Relaxed surfaces of Sn3SeTe2 (Pnma)

Miller indices refer to the conventional cell with roughly a = 12.2 Å, b = 4.3 Å, c = 14.4 Å. A slab's termination, or an adsorbate's site, needn't be the most stable one. Unless it was free, the lattice is the bulk crystal's, which may come from another functional.

A (100) slab (4 Se, 12 Sn and 8 Te atoms), relaxed in r2SCAN:
24
Lattice="4.3138 0 0 0 14.6251 0 0 0 23.6678" pbc="T T F"
Sn 1.078 7.711 7.181
Te 3.235 9.759 7.243
Sn 1.078 12.66 7.242
Te 3.235 0.088 7.419
Sn 1.078 3.065 7.414
Se 3.235 4.844 7.665
Se 1.078 12.18 9.904
Te 1.078 7.39 10.074
Sn 3.235 10.386 10.14
Sn 3.235 0.404 10.329
Te 1.078 2.442 10.27
Sn 3.235 5.361 10.335
Sn 1.078 9.264 13.332
Sn 1.078 14.221 13.339
Te 3.235 12.183 13.398
Sn 1.078 4.239 13.527
Te 3.235 7.235 13.594
Se 3.235 2.445 13.764
Se 1.078 9.781 16.003
Te 1.078 14.537 16.249
Sn 3.235 11.56 16.254
Sn 3.235 1.965 16.426
Te 1.078 4.866 16.425
Sn 3.235 6.914 16.487

A (301) slab (12 Se, 36 Sn and 24 Te atoms), relaxed in r2SCAN with the first 32 atoms held:
72
Lattice="4.3138 0 0 0 45.5313 0 0 0 28.0098" pbc="T T F"
Sn 3.235 23.777 11.723
Te 3.235 13.006 11.801
Te 3.235 35.649 11.835
Sn 3.235 45.373 12.012
Sn 1.078 11 12.089
Te 1.078 20.724 12.267
Te 1.078 43.367 12.301
Sn 1.078 32.596 12.378
Te 3.235 8.282 12.962
Sn 3.235 18.855 13.053
Se 3.235 31.002 13.189
Sn 1.078 6.278 13.255
Sn 3.235 40.47 13.408
Sn 1.078 28.072 13.525
Se 1.078 38.686 13.533
Te 1.078 16.076 13.705
Te 3.235 26.203 14.305
Se 3.235 3.594 14.477
Sn 3.235 14.208 14.485
Sn 1.078 1.809 14.602
Se 1.078 11.278 14.82
Sn 3.235 36.001 14.754
Sn 1.078 23.424 14.957
Te 1.078 33.998 15.048
Sn 3.235 9.684 15.632
Te 3.235 21.556 15.743
Te 3.235 44.444 15.709
Sn 3.235 31.28 15.921
Sn 1.078 42.438 15.997
Te 1.078 6.631 16.175
Te 1.078 29.273 16.209
Sn 1.078 18.503 16.286
Sn 1.078 6.175 7.216
Te 3.235 4.246 7.783
Te 3.235 27.541 8.098
Sn 1.078 25.538 8.352
Sn 1.078 1.192 8.535
Te 3.235 22.512 9.034
Se 3.235 45.114 9.288
Sn 1.078 20.517 9.353
Sn 1.078 42.171 9.653
Se 1.078 7.076 9.774
Te 1.078 30.726 9.905
Sn 3.235 8.866 10.093
Te 3.235 40.294 10.415
Se 3.235 17.672 10.577
Sn 3.235 4.614 10.748
Sn 3.235 28.87 10.691
Sn 1.078 15.926 10.774
Te 1.078 2.608 11.086
Se 1.078 25.445 11.075
Sn 1.078 37.533 11.072
Sn 3.235 4.747 16.937
Se 3.235 16.834 16.935
Te 3.235 39.671 16.924
Sn 3.235 26.353 17.236
Sn 1.078 13.41 17.319
Sn 1.078 37.665 17.262
Se 1.078 24.607 17.433
Te 1.078 1.985 17.595
Sn 1.078 33.413 17.917
Te 3.235 11.553 18.105
Se 3.235 35.204 18.236
Sn 3.235 0.109 18.357
Sn 3.235 21.762 18.656
Se 1.078 42.697 18.722
Te 1.078 19.768 18.975
Sn 3.235 41.088 19.475
Sn 3.235 16.741 19.658
Te 1.078 14.739 19.912
Te 1.078 38.033 20.227
Sn 3.235 36.105 20.793
